Relaxed surfaces of Mo3O8 (P21/m)

Miller indices refer to the conventional cell with roughly a = 3.9 Å, b = 19.8 Å, c = 4.0 Å, beta = 90.5°. A slab's termination, or an adsorbate's site, needn't be the most stable one. Unless it was free, the lattice is the bulk crystal's, which may come from another functional.

A (001) slab with OH added as an adsorbate (HMo24O65, net moment 1 μB), relaxed in r2SCAN+U with the first 34 atoms held:
90
Lattice="7.7304 0 0 0 19.5139 0 0 0 22.906" pbc="T T F"
O 2.902 1.19 5.951
O 6.768 1.189 5.952
O 2.904 8.569 5.952
O 6.765 8.569 5.953
O 1.089 14.636 6.021
O 4.958 14.636 6.023
Mo 2.9 1.211 7.605
Mo 6.765 1.21 7.606
Mo 2.9 8.548 7.606
Mo 6.764 8.548 7.607
Mo 1.172 14.636 7.681
Mo 5.038 14.636 7.683
O 0.966 0.78 8.047
O 4.831 0.78 8.047
O 2.891 3.131 7.991
O 6.757 3.131 7.992
O 2.891 6.626 7.991
O 6.757 6.626 7.992
O 0.965 8.979 8.047
O 4.831 8.978 8.05
O 0.997 12.706 7.968
O 4.862 12.706 7.969
O 2.949 14.637 7.983
O 6.814 14.636 7.987
O 0.997 16.567 7.969
O 4.863 16.567 7.97
O 2.899 10.583 8.119
O 6.763 10.583 8.12
O 2.899 18.689 8.119
O 6.764 18.689 8.12
O 0.919 4.879 8.402
O 4.785 4.879 8.4
Mo 2.674 4.879 8.629
Mo 6.539 4.879 8.629
Mo 0.962 10.965 8.638
Mo 4.828 10.966 8.638
Mo 0.964 18.307 8.634
Mo 4.826 18.308 8.633
O 1.022 14.681 10.046
O 4.875 14.678 10.044
O 2.878 1.23 10.076
O 6.742 1.251 10.081
O 6.757 8.508 10.088
O 2.816 4.784 10.326
O 6.678 4.853 10.339
O 2.909 8.692 10.338
O 0.923 11.063 10.323
O 4.861 11.074 10.323
O 0.96 18.265 10.327
O 4.817 18.265 10.327
Mo 5.038 14.69 11.747
Mo 6.731 1.141 11.767
Mo 2.871 1.183 11.766
Mo 6.741 8.56 11.79
Mo 1.174 14.682 11.75
O 6.788 14.757 11.944
O 2.924 14.642 11.96
Mo 2.863 8.55 12.065
O 2.792 6.643 12.212
O 4.935 9.012 12.224
O 0.929 0.808 12.279
O 4.801 0.804 12.28
O 6.711 6.893 12.333
O 0.825 9.001 12.252
O 6.747 10.614 12.336
O 2.875 10.707 12.269
O 2.835 2.913 12.439
O 0.816 4.819 12.392
O 4.8 4.847 12.384
O 0.894 12.976 12.416
O 4.862 12.971 12.416
O 0.991 16.409 12.449
O 4.759 16.406 12.445
O 2.868 18.734 12.401
O 6.733 18.706 12.357
O 6.687 2.858 12.545
Mo 6.552 4.734 12.706
Mo 2.634 4.862 12.664
Mo 4.802 11.05 12.743
Mo 0.949 11.053 12.759
Mo 0.94 18.308 12.837
Mo 4.793 18.305 12.837
O 2.927 8.642 13.98
O 2.751 4.92 14.323
O 6.616 4.932 14.355
O 0.984 11.013 14.415
O 4.762 10.991 14.401
O 0.905 18.356 14.491
O 4.822 18.351 14.491
H 3.083 9.239 14.715

A (001) slab with O added as an adsorbate (Mo24O65, net moment 2 μB), relaxed in r2SCAN+U with the first 34 atoms held:
89
Lattice="7.7304 0 0 0 19.5139 0 0 0 22.906" pbc="T T F"
O 2.902 1.19 5.951
O 6.768 1.189 5.952
O 2.904 8.569 5.952
O 6.765 8.569 5.953
O 1.089 14.636 6.021
O 4.958 14.636 6.023
Mo 2.9 1.211 7.605
Mo 6.765 1.21 7.606
Mo 2.9 8.548 7.606
Mo 6.764 8.548 7.607
Mo 1.172 14.636 7.681
Mo 5.038 14.636 7.683
O 0.966 0.78 8.047
O 4.831 0.78 8.047
O 2.891 3.131 7.991
O 6.757 3.131 7.992
O 2.891 6.626 7.991
O 6.757 6.626 7.992
O 0.965 8.979 8.047
O 4.831 8.978 8.05
O 0.997 12.706 7.968
O 4.862 12.706 7.969
O 2.949 14.637 7.983
O 6.814 14.636 7.987
O 0.997 16.567 7.969
O 4.863 16.567 7.97
O 2.899 10.583 8.119
O 6.763 10.583 8.12
O 2.899 18.689 8.119
O 6.764 18.689 8.12
O 0.919 4.879 8.402
O 4.785 4.879 8.4
Mo 2.674 4.879 8.629
Mo 6.539 4.879 8.629
Mo 0.96 10.964 8.634
Mo 4.821 10.96 8.631
Mo 4.84 18.312 8.644
Mo 0.968 18.306 8.656
O 2.97 1.171 10.037
O 6.698 8.494 10.02
O 2.848 8.497 10.086
O 4.887 14.456 10.055
O 1.001 14.575 10.067
O 2.793 4.899 10.337
O 6.661 5.08 10.32
O 0.944 11.022 10.328
O 4.79 10.984 10.324
O 0.988 18.155 10.337
O 4.898 18.227 10.332
O 7.042 1.083 10.63
Mo 2.932 1.032 11.737
Mo 6.686 8.619 11.708
Mo 2.784 8.479 11.78
Mo 5.004 14.441 11.752
Mo 1.18 14.567 11.767
O 6.022 3.294 11.959
O 6.742 14.519 11.999
O 2.954 14.573 11.96
Mo 6.393 1.577 12.174
O 0.852 8.958 12.232
O 1.256 0.572 12.346
O 2.836 2.91 12.289
O 4.754 8.87 12.279
O 6.667 10.545 12.344
O 3.041 18.483 12.271
O 0.687 4.729 12.366
O 2.544 6.787 12.446
O 2.815 10.463 12.437
O 4.756 12.763 12.442
O 0.942 16.24 12.429
O 4.751 0.657 12.494
O 4.56 5.226 12.476
O 6.738 6.943 12.544
O 0.962 12.85 12.471
O 4.815 16.253 12.456
O 6.717 18.326 12.539
Mo 2.458 4.735 12.655
Mo 6.315 5.118 12.693
Mo 0.886 10.933 12.828
Mo 4.924 18.038 12.812
Mo 1.033 18.208 12.803
Mo 4.733 10.851 12.866
O 7.223 1.499 13.649
O 2.547 4.722 14.316
O 6.47 4.827 14.324
O 4.777 10.817 14.519
O 0.826 10.872 14.48
O 4.776 18.065 14.466
O 1.137 18.155 14.45

A (001) slab with O added as an adsorbate (Mo24O65, net moment 2 μB), relaxed in r2SCAN+U with the first 34 atoms held:
89
Lattice="7.7304 0 0 0 19.5139 0 0 0 22.906" pbc="T T F"
O 2.902 1.19 5.951
O 6.768 1.189 5.952
O 2.904 8.569 5.952
O 6.765 8.569 5.953
O 1.089 14.636 6.021
O 4.958 14.636 6.023
Mo 2.9 1.211 7.605
Mo 6.765 1.21 7.606
Mo 2.9 8.548 7.606
Mo 6.764 8.548 7.607
Mo 1.172 14.636 7.681
Mo 5.038 14.636 7.683
O 0.966 0.78 8.047
O 4.831 0.78 8.047
O 2.891 3.131 7.991
O 6.757 3.131 7.992
O 2.891 6.626 7.991
O 6.757 6.626 7.992
O 0.965 8.979 8.047
O 4.831 8.978 8.05
O 0.997 12.706 7.968
O 4.862 12.706 7.969
O 2.949 14.637 7.983
O 6.814 14.636 7.987
O 0.997 16.567 7.969
O 4.863 16.567 7.97
O 2.899 10.583 8.119
O 6.763 10.583 8.12
O 2.899 18.689 8.119
O 6.764 18.689 8.12
O 0.919 4.879 8.402
O 4.785 4.879 8.4
Mo 2.674 4.879 8.629
Mo 6.539 4.879 8.629
Mo 0.956 10.968 8.634
Mo 4.822 10.966 8.636
Mo 0.968 18.303 8.645
Mo 4.838 18.308 8.642
O 1.045 14.587 10.043
O 4.85 14.577 10.043
O 3.07 1.189 10.099
O 2.83 8.482 10.106
O 6.678 8.51 10.077
O 2.782 4.887 10.341
O 6.643 5.01 10.333
O 0.927 11.004 10.327
O 4.786 10.989 10.328
O 0.98 18.148 10.323
O 4.903 18.25 10.326
O 7.193 1.349 10.466
Mo 5.043 14.541 11.745
Mo 2.969 1.148 11.803
Mo 2.762 8.549 11.79
Mo 6.651 8.572 11.765
Mo 1.176 14.584 11.751
O 6.79 14.389 11.901
O 5.889 3.131 11.953
O 2.921 14.681 11.986
O 1.31 0.583 12.132
Mo 6.597 1.427 12.099
O 2.858 2.856 12.319
O 0.683 4.669 12.28
O 4.708 8.889 12.302
O 0.838 8.951 12.273
O 3.025 18.5 12.312
O 4.455 5.173 12.449
O 6.65 6.822 12.444
O 2.791 10.496 12.394
O 6.649 10.537 12.37
O 4.694 12.829 12.448
O 0.811 16.269 12.413
O 4.98 16.257 12.417
O 6.794 18.753 12.421
O 4.754 0.715 12.471
O 2.47 6.804 12.471
O 1.031 12.845 12.452
Mo 6.206 4.94 12.574
Mo 2.39 4.909 12.657
Mo 4.719 10.932 12.843
Mo 0.859 10.959 12.833
Mo 1.013 18.204 12.751
Mo 4.911 18.163 12.863
O 7.538 1.837 13.447
O 6.457 4.682 14.2
O 2.433 4.764 14.313
O 1.074 18.252 14.403
O 0.819 10.91 14.486
O 4.732 10.889 14.497
O 4.888 18.1 14.515

A (001) slab with O2H added as an adsorbate (HMo24O66, net moment 1 μB), relaxed in r2SCAN+U with the first 34 atoms held:
91
Lattice="7.7304 0 0 0 19.5139 0 0 0 22.906" pbc="T T F"
O 2.902 1.19 5.951
O 6.768 1.189 5.952
O 2.904 8.569 5.952
O 6.765 8.569 5.953
O 1.089 14.636 6.021
O 4.958 14.636 6.023
Mo 2.9 1.211 7.605
Mo 6.765 1.21 7.606
Mo 2.9 8.548 7.606
Mo 6.764 8.548 7.607
Mo 1.172 14.636 7.681
Mo 5.038 14.636 7.683
O 0.966 0.78 8.047
O 4.831 0.78 8.047
O 2.891 3.131 7.991
O 6.757 3.131 7.992
O 2.891 6.626 7.991
O 6.757 6.626 7.992
O 0.965 8.979 8.047
O 4.831 8.978 8.05
O 0.997 12.706 7.968
O 4.862 12.706 7.969
O 2.949 14.637 7.983
O 6.814 14.636 7.987
O 0.997 16.567 7.969
O 4.863 16.567 7.97
O 2.899 10.583 8.119
O 6.763 10.583 8.12
O 2.899 18.689 8.119
O 6.764 18.689 8.12
O 0.919 4.879 8.402
O 4.785 4.879 8.4
Mo 2.674 4.879 8.629
Mo 6.539 4.879 8.629
Mo 0.963 10.966 8.633
Mo 4.83 10.966 8.635
Mo 0.964 18.304 8.643
Mo 4.826 18.306 8.64
O 6.739 1.222 10.043
O 1.026 14.603 10.045
O 4.885 14.6 10.048
O 2.891 8.505 10.076
O 6.756 8.503 10.095
O 6.695 4.89 10.334
O 2.817 4.994 10.333
O 0.96 11.002 10.326
O 4.832 11.002 10.327
O 0.951 18.182 10.324
O 4.816 18.225 10.326
O 2.771 1.085 10.453
Mo 6.762 1.113 11.729
Mo 6.758 8.531 11.785
Mo 2.89 8.623 11.761
Mo 1.182 14.593 11.75
Mo 5.044 14.594 11.753
O 2.934 14.528 11.954
O 6.796 14.613 11.95
O 2.943 3.085 12.14
O 0.891 0.726 12.213
Mo 2.949 1.319 12.155
O 4.828 0.767 12.292
O 6.707 2.939 12.339
O 0.962 8.937 12.282
O 4.815 8.933 12.283
O 6.728 18.665 12.271
O 0.95 4.9 12.399
O 4.756 4.922 12.367
O 6.742 6.784 12.429
O 6.753 10.515 12.394
O 2.888 10.561 12.35
O 0.916 12.861 12.443
O 4.86 12.857 12.444
O 0.992 16.303 12.409
O 4.786 16.304 12.421
O 2.883 18.624 12.441
O 2.863 6.9 12.556
Mo 6.535 4.813 12.661
Mo 2.702 5.036 12.671
Mo 0.943 10.964 12.829
Mo 4.83 10.958 12.83
Mo 0.946 18.243 12.782
Mo 4.794 18.227 12.799
O 2.24 1.312 14.019
O 2.83 4.743 14.32
O 6.628 4.799 14.323
O 0.805 18.222 14.428
O 4.903 18.243 14.448
O 3.514 1.799 14.46
O 0.968 10.914 14.482
O 4.799 10.91 14.484
H 3.319 2.74 14.645

A (001) slab with O2H added as an adsorbate (HMo24O66, net moment 1 μB), relaxed in r2SCAN+U with the first 34 atoms held:
91
Lattice="7.7304 0 0 0 19.5139 0 0 0 22.906" pbc="T T F"
O 2.902 1.19 5.951
O 6.768 1.189 5.952
O 2.904 8.569 5.952
O 6.765 8.569 5.953
O 1.089 14.636 6.021
O 4.958 14.636 6.023
Mo 2.9 1.211 7.605
Mo 6.765 1.21 7.606
Mo 2.9 8.548 7.606
Mo 6.764 8.548 7.607
Mo 1.172 14.636 7.681
Mo 5.038 14.636 7.683
O 0.966 0.78 8.047
O 4.831 0.78 8.047
O 2.891 3.131 7.991
O 6.757 3.131 7.992
O 2.891 6.626 7.991
O 6.757 6.626 7.992
O 0.965 8.979 8.047
O 4.831 8.978 8.05
O 0.997 12.706 7.968
O 4.862 12.706 7.969
O 2.949 14.637 7.983
O 6.814 14.636 7.987
O 0.997 16.567 7.969
O 4.863 16.567 7.97
O 2.899 10.583 8.119
O 6.763 10.583 8.12
O 2.899 18.689 8.119
O 6.764 18.689 8.12
O 0.919 4.879 8.402
O 4.785 4.879 8.4
Mo 2.674 4.879 8.629
Mo 6.539 4.879 8.629
Mo 0.962 10.965 8.634
Mo 4.825 10.965 8.634
Mo 0.962 18.307 8.64
Mo 4.826 18.306 8.639
O 1.007 14.581 10.049
O 4.87 14.588 10.049
O 6.788 1.227 10.097
O 2.865 8.509 10.081
O 6.733 8.496 10.079
O 2.974 1.156 10.295
O 6.679 4.9 10.339
O 2.808 4.996 10.326
O 0.954 10.999 10.326
O 4.811 11.003 10.327
O 0.942 18.218 10.326
O 4.834 18.183 10.322
Mo 6.721 1.175 11.797
Mo 2.853 8.545 11.772
Mo 6.711 8.6 11.766
Mo 1.16 14.569 11.754
Mo 5.024 14.572 11.753
Mo 2.806 1.127 12.016
O 6.775 14.523 11.957
O 2.91 14.593 11.958
O 2.701 3.105 12.117
O 4.938 0.699 12.17
O 0.82 0.725 12.312
O 6.701 2.844 12.326
O 4.768 4.863 12.339
O 0.908 8.925 12.284
O 4.785 8.937 12.279
O 2.85 18.585 12.341
O 6.741 18.619 12.338
O 0.776 4.942 12.411
O 2.818 6.815 12.445
O 2.849 10.516 12.401
O 6.717 10.546 12.357
O 0.961 12.842 12.446
O 4.76 12.851 12.444
O 0.902 16.277 12.43
O 4.825 16.288 12.424
O 6.638 6.878 12.54
Mo 2.589 4.843 12.616
Mo 6.504 5.006 12.696
Mo 0.923 10.941 12.838
Mo 4.775 10.95 12.834
Mo 0.915 18.186 12.814
Mo 4.806 18.209 12.777
O 3.168 1.313 13.912
O 2.778 4.709 14.283
O 6.539 4.799 14.348
O 4.816 18.252 14.427
O 0.892 10.898 14.491
O 4.801 10.905 14.488
O 0.916 18.209 14.465
O 4.137 2.052 14.605
H 3.709 2.925 14.682

A (001) slab with O2H added as an adsorbate (HMo24O66, net moment 1 μB), relaxed in r2SCAN+U with the first 34 atoms held:
91
Lattice="7.7304 0 0 0 19.5139 0 0 0 22.906" pbc="T T F"
O 2.902 1.19 5.951
O 6.768 1.189 5.952
O 2.904 8.569 5.952
O 6.765 8.569 5.953
O 1.089 14.636 6.021
O 4.958 14.636 6.023
Mo 2.9 1.211 7.605
Mo 6.765 1.21 7.606
Mo 2.9 8.548 7.606
Mo 6.764 8.548 7.607
Mo 1.172 14.636 7.681
Mo 5.038 14.636 7.683
O 0.966 0.78 8.047
O 4.831 0.78 8.047
O 2.891 3.131 7.991
O 6.757 3.131 7.992
O 2.891 6.626 7.991
O 6.757 6.626 7.992
O 0.965 8.979 8.047
O 4.831 8.978 8.05
O 0.997 12.706 7.968
O 4.862 12.706 7.969
O 2.949 14.637 7.983
O 6.814 14.636 7.987
O 0.997 16.567 7.969
O 4.863 16.567 7.97
O 2.899 10.583 8.119
O 6.763 10.583 8.12
O 2.899 18.689 8.119
O 6.764 18.689 8.12
O 0.919 4.879 8.402
O 4.785 4.879 8.4
Mo 2.674 4.879 8.629
Mo 6.539 4.879 8.629
Mo 0.965 10.966 8.634
Mo 4.828 10.966 8.636
Mo 0.966 18.304 8.643
Mo 4.824 18.305 8.642
O 1.014 14.594 10.043
O 4.898 14.586 10.048
O 6.709 1.23 10.061
O 2.896 8.512 10.084
O 6.755 8.499 10.091
O 6.695 4.903 10.339
O 2.819 5.003 10.324
O 0.966 11.004 10.327
O 4.828 11.002 10.329
O 0.969 18.18 10.325
O 4.802 18.202 10.326
O 2.801 1.077 10.426
Mo 1.185 14.581 11.746
Mo 6.746 1.171 11.765
Mo 2.894 8.571 11.773
Mo 6.76 8.604 11.776
Mo 5.05 14.575 11.752
O 2.936 14.529 11.931
O 6.801 14.587 11.961
Mo 2.96 1.21 12.132
O 2.968 3.157 12.143
O 0.77 0.705 12.176
O 4.936 0.701 12.28
O 6.699 2.843 12.31
O 0.958 8.949 12.28
O 4.827 8.935 12.291
O 6.726 18.597 12.27
O 0.874 4.88 12.396
O 4.851 4.967 12.371
O 2.893 10.538 12.392
O 6.755 10.546 12.375
O 0.941 12.857 12.449
O 0.995 16.292 12.417
O 4.788 16.275 12.432
O 2.848 6.839 12.467
O 4.839 12.85 12.456
O 2.887 18.633 12.456
Mo 2.686 4.888 12.643
O 6.777 6.883 12.555
Mo 6.597 5.009 12.693
Mo 0.962 10.961 12.841
Mo 4.819 10.954 12.848
Mo 0.922 18.217 12.781
Mo 4.827 18.19 12.813
O 2.145 1.359 13.954
O 2.837 4.721 14.31
O 6.65 4.782 14.341
O 3.47 1.715 14.374
O 0.807 18.22 14.428
H 3.388 2.68 14.514
O 0.952 10.91 14.495
O 4.824 10.904 14.502
O 4.908 18.208 14.464

A (001) slab with OH added as an adsorbate (HMo24O65, net moment 1 μB), relaxed in r2SCAN+U with the first 34 atoms held:
90
Lattice="7.7304 0 0 0 19.5139 0 0 0 22.906" pbc="T T F"
O 2.902 1.19 5.951
O 6.768 1.189 5.952
O 2.904 8.569 5.952
O 6.765 8.569 5.953
O 1.089 14.636 6.021
O 4.958 14.636 6.023
Mo 2.9 1.211 7.605
Mo 6.765 1.21 7.606
Mo 2.9 8.548 7.606
Mo 6.764 8.548 7.607
Mo 1.172 14.636 7.681
Mo 5.038 14.636 7.683
O 0.966 0.78 8.047
O 4.831 0.78 8.047
O 2.891 3.131 7.991
O 6.757 3.131 7.992
O 2.891 6.626 7.991
O 6.757 6.626 7.992
O 0.965 8.979 8.047
O 4.831 8.978 8.05
O 0.997 12.706 7.968
O 4.862 12.706 7.969
O 2.949 14.637 7.983
O 6.814 14.636 7.987
O 0.997 16.567 7.969
O 4.863 16.567 7.97
O 2.899 10.583 8.119
O 6.763 10.583 8.12
O 2.899 18.689 8.119
O 6.764 18.689 8.12
O 0.919 4.879 8.402
O 4.785 4.879 8.4
Mo 2.674 4.879 8.629
Mo 6.539 4.879 8.629
Mo 0.964 10.951 8.624
Mo 4.829 10.958 8.632
Mo 0.965 18.32 8.61
Mo 4.829 18.313 8.634
O 2.909 1.284 10.063
O 6.756 1.287 10.056
O 2.908 8.465 10.059
O 6.757 8.466 10.055
O 4.852 14.635 10.088
O 2.816 4.877 10.333
O 6.679 4.877 10.334
O 0.967 10.893 10.306
O 4.829 10.971 10.325
O 4.827 18.296 10.33
O 0.97 18.391 10.297
O 1.028 14.638 10.377
Mo 6.777 1.243 11.746
Mo 6.758 8.506 11.747
Mo 2.897 1.248 11.754
Mo 2.916 8.501 11.751
Mo 5.023 14.629 11.79
O 6.756 14.639 12.043
Mo 1.229 14.435 12.09
O 1.042 16.644 12.215
O 4.838 0.842 12.253
O 0.967 0.893 12.251
O 0.967 8.822 12.276
O 4.837 8.889 12.26
O 1.053 12.625 12.278
O 4.841 12.834 12.346
O 2.984 14.616 12.273
O 6.726 2.958 12.446
O 0.909 4.875 12.449
O 2.899 10.442 12.382
O 6.774 10.457 12.368
O 4.833 16.439 12.362
O 2.857 18.807 12.407
O 6.818 18.778 12.367
O 2.878 2.96 12.461
O 4.769 4.866 12.453
O 2.889 6.782 12.467
O 6.716 6.783 12.456
Mo 0.97 18.286 12.718
Mo 2.68 4.878 12.762
Mo 6.541 4.877 12.753
Mo 4.836 10.93 12.776
Mo 4.835 18.333 12.767
Mo 0.973 10.806 12.856
O 0.797 14.758 13.941
H 0.004 15.191 14.264
O 2.755 4.87 14.423
O 6.628 4.866 14.413
O 4.84 10.931 14.43
O 0.937 18.225 14.388
O 4.859 18.363 14.419
O 0.957 10.821 14.512

A (001) slab with O added as an adsorbate (Mo24O65), relaxed in r2SCAN+U with the first 34 atoms held:
89
Lattice="7.7304 0 0 0 19.5139 0 0 0 22.906" pbc="T T F"
O 2.902 1.19 5.951
O 6.768 1.189 5.952
O 2.904 8.569 5.952
O 6.765 8.569 5.953
O 1.089 14.636 6.021
O 4.958 14.636 6.023
Mo 2.9 1.211 7.605
Mo 6.765 1.21 7.606
Mo 2.9 8.548 7.606
Mo 6.764 8.548 7.607
Mo 1.172 14.636 7.681
Mo 5.038 14.636 7.683
O 0.966 0.78 8.047
O 4.831 0.78 8.047
O 2.891 3.131 7.991
O 6.757 3.131 7.992
O 2.891 6.626 7.991
O 6.757 6.626 7.992
O 0.965 8.979 8.047
O 4.831 8.978 8.05
O 0.997 12.706 7.968
O 4.862 12.706 7.969
O 2.949 14.637 7.983
O 6.814 14.636 7.987
O 0.997 16.567 7.969
O 4.863 16.567 7.97
O 2.899 10.583 8.119
O 6.763 10.583 8.12
O 2.899 18.689 8.119
O 6.764 18.689 8.12
O 0.919 4.879 8.402
O 4.785 4.879 8.4
Mo 2.674 4.879 8.629
Mo 6.539 4.879 8.629
Mo 4.83 10.947 8.623
Mo 0.961 18.325 8.627
Mo 4.827 18.323 8.628
Mo 0.965 10.95 8.652
O 2.859 1.308 10.019
O 6.706 1.31 10.033
O 2.921 8.443 10.015
O 6.804 8.448 10.033
O 4.936 14.67 10.199
O 2.808 4.873 10.336
O 6.673 4.875 10.336
O 4.831 10.864 10.308
O 0.966 10.955 10.336
O 0.946 18.363 10.313
O 4.819 18.378 10.317
O 1.336 14.686 11
Mo 2.813 1.275 11.709
Mo 6.713 1.303 11.727
Mo 2.966 8.437 11.706
Mo 6.798 8.408 11.728
Mo 4.959 14.864 11.917
O 4.744 0.946 12.245
O 0.897 0.958 12.199
O 1.028 8.726 12.227
O 4.874 8.765 12.202
O 5.157 12.419 12.346
O 4.855 16.655 12.298
O 2.903 6.74 12.443
O 0.568 16.779 12.411
O 2.778 18.843 12.391
O 2.827 2.972 12.451
O 6.71 2.97 12.513
O 4.758 4.849 12.491
O 0.878 4.872 12.495
O 6.736 6.744 12.509
O 2.986 10.339 12.486
O 6.715 18.958 12.495
O 6.804 10.227 12.588
O 3.548 14.233 12.603
Mo 0.759 14.292 12.572
O 6.626 14.528 12.716
Mo 2.65 4.86 12.782
Mo 6.516 4.856 12.826
Mo 4.903 10.812 12.844
O 0.893 12.45 12.763
Mo 0.88 18.393 12.821
Mo 4.752 18.51 12.846
Mo 1.031 10.582 13.073
O 1.518 14.983 13.917
O 2.743 4.863 14.443
O 6.584 4.861 14.487
O 4.855 10.85 14.513
O 0.939 18.435 14.49
O 4.694 18.505 14.495
O 1.095 10.354 14.708

A (001) slab with O2H added as an adsorbate (HMo24O66, net moment 1 μB), relaxed in r2SCAN+U with the first 34 atoms held:
91
Lattice="7.7304 0 0 0 19.5139 0 0 0 22.906" pbc="T T F"
O 2.902 1.19 5.951
O 6.768 1.189 5.952
O 2.904 8.569 5.952
O 6.765 8.569 5.953
O 1.089 14.636 6.021
O 4.958 14.636 6.023
Mo 2.9 1.211 7.605
Mo 6.765 1.21 7.606
Mo 2.9 8.548 7.606
Mo 6.764 8.548 7.607
Mo 1.172 14.636 7.681
Mo 5.038 14.636 7.683
O 0.966 0.78 8.047
O 4.831 0.78 8.047
O 2.891 3.131 7.991
O 6.757 3.131 7.992
O 2.891 6.626 7.991
O 6.757 6.626 7.992
O 0.965 8.979 8.047
O 4.831 8.978 8.05
O 0.997 12.706 7.968
O 4.862 12.706 7.969
O 2.949 14.637 7.983
O 6.814 14.636 7.987
O 0.997 16.567 7.969
O 4.863 16.567 7.97
O 2.899 10.583 8.119
O 6.763 10.583 8.12
O 2.899 18.689 8.119
O 6.764 18.689 8.12
O 0.919 4.879 8.402
O 4.785 4.879 8.4
Mo 2.674 4.879 8.629
Mo 6.539 4.879 8.629
Mo 0.963 10.958 8.627
Mo 4.828 10.962 8.636
Mo 0.963 18.315 8.626
Mo 4.828 18.311 8.635
O 2.886 1.261 10.078
O 6.746 1.259 10.079
O 2.887 8.496 10.076
O 6.747 8.497 10.077
O 1.042 14.631 10.121
O 4.913 14.633 10.106
O 2.815 4.879 10.333
O 6.678 4.878 10.334
O 0.958 10.958 10.317
O 4.824 11.004 10.328
O 0.958 18.32 10.316
O 4.825 18.27 10.328
Mo 2.879 1.214 11.769
Mo 6.743 1.214 11.771
Mo 2.881 8.542 11.767
Mo 6.745 8.542 11.768
Mo 1.172 14.634 11.828
Mo 5.036 14.634 11.81
O 2.929 14.635 12.068
O 6.79 14.633 12.08
O 0.943 0.844 12.289
O 4.807 0.836 12.285
O 0.944 8.911 12.284
O 4.809 8.919 12.284
O 0.967 12.815 12.299
O 0.968 16.458 12.283
O 2.847 2.953 12.446
O 6.709 2.952 12.447
O 0.893 4.878 12.43
O 4.758 4.878 12.432
O 2.848 6.803 12.446
O 6.71 6.803 12.446
O 2.88 10.518 12.358
O 6.74 10.518 12.363
O 4.82 12.873 12.427
O 4.822 16.396 12.422
O 2.881 18.751 12.357
O 6.74 18.752 12.365
Mo 2.667 4.878 12.734
Mo 6.532 4.879 12.733
Mo 0.943 10.951 12.787
Mo 4.807 10.954 12.801
Mo 0.944 18.314 12.784
Mo 4.808 18.313 12.8
O 0.941 14.623 14.257
O 2.749 4.878 14.396
O 6.616 4.879 14.395
O 0.947 10.974 14.447
O 0.948 18.269 14.445
O 4.8 10.934 14.458
O 4.798 18.331 14.458
O 2.024 15.048 14.889
H 1.774 15.031 15.832

A (001) slab with O2H added as an adsorbate (HMo24O66, net moment 1 μB), relaxed in r2SCAN+U with the first 34 atoms held:
91
Lattice="7.7304 0 0 0 19.5139 0 0 0 22.906" pbc="T T F"
O 2.902 1.19 5.951
O 6.768 1.189 5.952
O 2.904 8.569 5.952
O 6.765 8.569 5.953
O 1.089 14.636 6.021
O 4.958 14.636 6.023
Mo 2.9 1.211 7.605
Mo 6.765 1.21 7.606
Mo 2.9 8.548 7.606
Mo 6.764 8.548 7.607
Mo 1.172 14.636 7.681
Mo 5.038 14.636 7.683
O 0.966 0.78 8.047
O 4.831 0.78 8.047
O 2.891 3.131 7.991
O 6.757 3.131 7.992
O 2.891 6.626 7.991
O 6.757 6.626 7.992
O 0.965 8.979 8.047
O 4.831 8.978 8.05
O 0.997 12.706 7.968
O 4.862 12.706 7.969
O 2.949 14.637 7.983
O 6.814 14.636 7.987
O 0.997 16.567 7.969
O 4.863 16.567 7.97
O 2.899 10.583 8.119
O 6.763 10.583 8.12
O 2.899 18.689 8.119
O 6.764 18.689 8.12
O 0.919 4.879 8.402
O 4.785 4.879 8.4
Mo 2.674 4.879 8.629
Mo 6.539 4.879 8.629
Mo 0.963 10.956 8.625
Mo 4.828 10.962 8.636
Mo 0.963 18.314 8.628
Mo 4.828 18.312 8.635
O 2.887 1.262 10.076
O 6.746 1.262 10.076
O 2.885 8.498 10.081
O 6.748 8.495 10.077
O 4.902 14.639 10.106
O 1.047 14.669 10.123
O 2.815 4.881 10.333
O 6.678 4.88 10.334
O 0.96 10.94 10.314
O 4.821 11.005 10.328
O 0.959 18.306 10.318
O 4.824 18.271 10.327
Mo 2.881 1.217 11.767
Mo 6.744 1.218 11.767
Mo 2.88 8.544 11.772
Mo 6.746 8.545 11.768
Mo 1.169 14.649 11.829
Mo 5.033 14.639 11.809
O 2.928 14.648 12.086
O 6.79 14.631 12.068
O 0.977 12.809 12.247
O 0.944 0.849 12.281
O 4.809 0.839 12.284
O 0.943 8.918 12.293
O 4.811 8.924 12.284
O 0.959 16.456 12.325
O 2.848 2.956 12.445
O 6.709 2.956 12.445
O 0.893 4.881 12.431
O 4.757 4.882 12.433
O 6.71 6.807 12.446
O 2.881 10.52 12.368
O 6.741 10.525 12.351
O 4.815 12.877 12.421
O 4.83 16.401 12.42
O 2.88 18.755 12.361
O 6.74 18.756 12.361
O 2.847 6.807 12.45
Mo 2.667 4.879 12.735
Mo 6.532 4.881 12.734
Mo 0.942 10.965 12.774
Mo 4.811 10.958 12.799
Mo 0.942 18.326 12.794
Mo 4.808 18.32 12.801
O 1.124 14.487 14.284
O 2.749 4.878 14.397
O 6.616 4.881 14.395
O 0.923 11.037 14.436
O 4.821 10.94 14.457
O 0.94 18.317 14.452
O 4.805 18.34 14.458
O 0.012 13.998 14.803
H 0.258 13.769 15.722
